Relaxed surfaces of In2O3 (Pbcn)

Miller indices refer to the conventional cell with roughly a = 8.0 Å, b = 5.5 Å, c = 5.6 Å. A slab's termination, or an adsorbate's site, needn't be the most stable one. Unless it was free, the lattice is the bulk crystal's, which may come from another functional.

A (100) slab (16 In and 24 O atoms), relaxed in r2SCAN:
40
Lattice="5.5161 0 0 0 5.6112 0 0 0 28.7065" pbc="T T F"
O 0.576 2.116 7.225
O 4.94 4.921 7.225
In 1.264 0.177 7.555
In 4.252 2.982 7.555
O 3.011 1.439 8.247
O 2.505 4.245 8.247
In 1.401 2.677 9.229
In 4.115 5.483 9.229
O 0.615 0.609 9.63
O 4.901 3.415 9.63
O 3.368 0.592 11.115
O 2.149 3.397 11.115
In 4.146 2.644 11.459
In 1.37 5.45 11.459
O 0.232 1.396 12.388
O 5.284 4.202 12.388
In 4.157 0.161 13.275
In 1.359 2.966 13.275
O 3.35 2.217 13.552
O 2.166 5.023 13.552
O 0.592 2.217 15.155
O 4.924 5.023 15.155
In 1.399 0.161 15.431
In 4.118 2.966 15.431
O 2.99 1.396 16.318
O 2.526 4.202 16.318
In 1.388 2.644 17.248
In 4.128 5.45 17.248
O 0.61 0.592 17.592
O 4.907 3.397 17.592
O 3.373 0.609 19.077
O 2.143 3.415 19.077
In 4.159 2.677 19.478
In 1.357 5.483 19.478
O 0.253 1.439 20.459
O 5.263 4.245 20.459
In 4.022 0.177 21.151
In 1.494 2.982 21.151
O 3.334 2.116 21.482
O 2.182 4.921 21.482

A (211) slab (32 In and 48 O atoms), relaxed in r2SCAN:
80
Lattice="7.8685 0 0 -0.1344 11.2021 0 0 0 25.4531" pbc="T T F"
O 0.104 3.06 7.203
O 2.017 8.416 7.452
O 7.019 6.519 7.702
O 4.773 4.854 7.756
O 6.582 0.523 7.886
O 2.987 2.214 8.01
In 6.871 4.425 8.222
In 0.815 1.564 8.31
In 4.895 1.539 8.46
In 2.952 4.289 8.529
In 1.018 7.017 8.533
In 5.101 6.824 8.569
In 2.896 9.677 8.739
In 6.884 9.935 8.785
O 4.999 8.953 8.858
O 1.038 10.797 9.011
O 0.987 4.917 9.157
O 3.142 6.502 9.388
O 5.994 2.863 9.676
O 3.96 0.208 9.882
O -0.021 8.347 9.921
O 6.057 5.737 10.228
O 0.919 2.091 10.449
O 3.178 3.701 10.552
O 2.728 9.076 10.801
O 6.663 10.77 10.826
In 1.148 4.204 11.23
In 0.835 9.967 11.246
In 2.908 1.641 11.261
In 6.879 1.666 11.335
In 5.124 4.172 11.29
In 4.708 9.945 11.255
In 3.094 7.063 11.432
In 7.014 7.111 11.497
O 1.154 6.258 11.868
O 5.085 7.959 11.871
O 4.833 2.059 12.098
O 7.129 3.75 12.159
O 2.08 0.089 12.479
O 4.038 5.485 12.651
O -0.037 8.783 12.802
O 2.056 2.977 12.974
O 4.741 10.518 13.295
O 7.171 1.007 13.355
O 6.785 6.309 13.582
O 2.848 8.01 13.585
In 0.907 7.205 14.021
In 4.856 7.157 13.956
In 5.125 1.4 14.118
In 1.228 1.425 14.192
In 3.167 4.301 14.207
In 7.162 4.322 14.198
In 2.854 10.063 14.223
In 6.746 10.096 14.163
O 5.207 3.498 14.628
O 1.273 5.192 14.652
O 0.824 10.566 14.901
O 3.217 0.975 15.004
O 5.813 8.531 15.225
O 4.023 5.92 15.532
O 0.176 2.858 15.571
O 6.01 0.203 15.777
O 0.86 7.766 16.065
O 3.014 9.351 16.296
O 2.963 3.471 16.442
O 6.871 5.315 16.595
In 4.986 4.333 16.668
In 1.106 4.591 16.714
In 2.984 7.251 16.92
In 6.769 7.444 16.884
In 1.05 9.979 16.924
In 7.109 1.527 16.993
In 3.321 1.502 17.143
In 4.999 9.843 17.231
O 1.149 0.852 17.444
O 5.423 2.543 17.567
O 7.097 9.413 17.697
O 4.851 7.749 17.751
O 1.984 5.851 18.001
O 4.031 0.006 18.25

A (001) slab (32 In and 48 O atoms), relaxed in r2SCAN:
80
Lattice="7.9745 0 0 0 11.0322 0 0 0 25.5623" pbc="T T F"
O 3.323 8.227 7.045
O 0.959 10.848 7.312
O 6.908 7.735 7.84
O 4.965 5.218 7.909
O 5.366 10.382 8.03
In 4.806 7.36 8.138
O 6.796 2.34 8.173
In 2.838 9.827 8.181
In 7.335 9.8 8.266
In 0.827 1.486 8.508
In 0.718 6.986 8.616
In 3.224 4.341 8.687
In 5.174 1.183 8.876
O 2.979 0.751 9.084
O 1.445 3.382 9.074
In 6.397 4.181 9.056
O 2.537 6.199 9.117
O 1.155 8.905 9.212
O 4.42 3.061 9.784
O 7.786 5.573 9.853
O 4.009 8.436 9.852
O 7.885 0.231 9.973
O 5.163 5.895 10.853
O 6.792 8.747 10.891
O 5.178 0.573 10.954
O 6.805 3.297 11.023
In 3.165 6.846 11.112
In 3.087 1.266 11.205
In 0.902 4.073 11.174
In 0.8 9.566 11.206
In 4.937 9.534 11.394
In 6.951 6.774 11.541
In 7.073 1.283 11.667
In 4.89 4.015 11.762
O 1.218 7.523 11.839
O 2.77 10.285 11.802
O 1.236 2.054 11.879
O 2.78 4.808 11.874
O 7.94 5.221 12.73
O 3.916 2.426 12.809
O 4.058 7.942 12.753
O 0.035 10.737 12.832
O 6.757 2.007 13.723
O 6.738 7.57 13.683
O 5.195 10.324 13.688
O 5.205 4.769 13.76
In 3.085 9.531 13.801
In 0.902 6.799 13.895
In 1.024 1.258 14.021
In 3.038 4.018 14.168
In 7.174 4.05 14.356
In 4.887 6.782 14.357
In 7.072 9.589 14.388
In 4.81 1.33 14.451
O 1.169 8.813 14.539
O 2.796 6.089 14.609
O 2.811 0.379 14.71
O 1.182 3.23 14.672
O 0.09 5.747 15.59
O 0.188 0.057 15.709
O 3.966 2.919 15.711
O 3.554 8.577 15.778
O 5.438 0.683 16.446
O 6.82 3.388 16.35
O 4.996 6.267 16.478
O 6.53 8.898 16.488
In 1.578 9.698 16.506
In 2.801 6.699 16.686
In 7.256 1.47 16.947
In 4.751 9.857 16.875
In 7.148 7.002 17.054
In 0.64 4.284 17.297
In 3.168 1.844 17.424
In 5.136 4.311 17.381
O 1.178 7.856 17.39
O 2.609 4.866 17.533
O 1.067 2.219 17.723
O 3.009 10.734 17.653
O 7.016 5.332 18.25
O 4.651 2.711 18.517

A (111) slab (24 In and 36 O atoms), relaxed in r2SCAN:
60
Lattice="7.8685 0 0 3.867 8.8919 0 0 0 25.3704" pbc="T T F"
O 6.055 7.655 7.304
In 2.947 0.474 8.031
O 3.172 5.899 8.083
In 7.072 0.529 8.215
O 1.019 1.45 8.178
O 9.074 8.584 8.22
O 3.88 2.295 8.574
O 8.73 4.452 8.582
In 9.098 6.538 8.783
In 5.027 6.645 8.757
In 2.91 4.075 9.189
In 6.984 4.161 9.609
O 6.708 2.03 9.725
O 7.111 6.419 9.722
O 3.992 8.251 9.75
O 4.931 4.732 9.937
O 2.872 0.383 10.228
In 1.004 1.409 10.407
In 4.737 1.5 10.39
O 10.002 6.009 10.721
O 2.123 3.097 11.066
In 7.097 7.624 11.484
In 10.991 7.668 11.576
O 9.082 8.657 11.587
O 7.157 4.155 11.706
O 7.963 0.818 12.249
O 4.878 2.629 12.176
In 5.13 4.843 12.165
In 9.124 4.848 12.231
O 5.163 6.97 12.156
In 6.881 2.495 13.139
O 8.043 6.525 13.121
O 2.974 0.372 13.214
In 3.007 2.5 13.206
O 3.26 4.713 13.195
O 8.849 3.188 13.664
O 10.791 7.577 13.783
In 8.882 8.566 13.795
In 4.907 8.611 13.887
O 6.014 4.246 14.305
O 6.004 1.333 14.649
In 3.4 5.842 14.98
In 7.133 5.933 14.964
O 5.266 6.96 15.142
O 3.206 2.611 15.433
O 1.026 0.923 15.648
O 9.298 5.312 15.645
O 8.012 7.983 15.62
In 9.021 3.181 15.761
In 5.227 3.268 16.182
In 3.11 0.698 16.614
In 6.908 0.805 16.588
O 7.276 2.891 16.788
O 4.257 5.047 16.796
O 7.118 5.893 17.192
In 8.933 6.814 17.155
O 10.798 7.651 17.151
O 4.966 1.443 17.287
In 5.19 6.869 17.34
O 5.949 8.579 18.067
